Relaxed crystal structures

Re3CN (P63mc), relaxed in r2SCAN:
{"group": "P6_3mc", "cell": {"a": 2.858, "c": 15.396}, "sites": [["Re", "2b", "1/3", "2/3", 0.0693], ["C", "2b", "1/3", "2/3", 0.6611], ["Re", "2b", "1/3", "2/3", 0.2489], ["N", "2b", "1/3", "2/3", 0.843], ["Re", "2b", "1/3", "2/3", 0.4338]]}

Re3CN (R-3m), relaxed in r2SCAN:
{"group": "R-3m", "cell": {"a": 2.85, "c": 47.512}, "sites": [["Re", "6c", 0, 0, 0.3561], ["C", "6c", 0, 0, 0.282], ["Re", "6c", 0, 0, 0.4148], ["Re", "6c", 0, 0, 0.2073], ["N", "6c", 0, 0, 0.4855]]}

Re3CN (P-3m1), relaxed in r2SCAN:
{"group": "P-3m1", "cell": {"a": 2.833, "c": 16.086}, "sites": [["Re", "2d", "1/3", "2/3", 0.0654], ["C", "2d", "1/3", "2/3", 0.8451], ["Re", "2d", "1/3", "2/3", 0.2383], ["Re", "2d", "1/3", "2/3", 0.6212], ["N", "2c", 0, 0, 0.4584]]}

Re3CN (R3m), relaxed in r2SCAN:
{"group": "R3m", "cell": {"a": 2.839, "c": 47.948}, "sites": [["N", "3a", 0, 0, 0.0142], ["Re", "3a", 0, 0, 0.7073], ["Re", "3a", 0, 0, 0.4208], ["C", "3a", 0, 0, 0.7825], ["Re", "3a", 0, 0, 0.4789], ["Re", "3a", 0, 0, 0.8568], ["C", "3a", 0, 0, 0.552], ["Re", "3a", 0, 0, 0.9149], ["Re", "3a", 0, 0, 0.6259], ["N", "3a", 0, 0, 0.9855]]}

Re3CN (P63mc), relaxed in r2SCAN:
{"group": "P6_3mc", "cell": {"a": 2.841, "c": 31.929}, "sites": [["N", "2b", "1/3", "2/3", 0.0213], ["Re", "2b", "1/3", "2/3", 0.5611], ["Re", "2a", 0, 0, 0.1314], ["C", "2b", "1/3", "2/3", 0.6739], ["Re", "2a", 0, 0, 0.2186], ["Re", "2b", "1/3", "2/3", 0.7853], ["C", "2a", 0, 0, 0.3285], ["Re", "2b", "1/3", "2/3", 0.8726], ["Re", "2a", 0, 0, 0.4396], ["N", "2b", "1/3", "2/3", 0.9789]]}
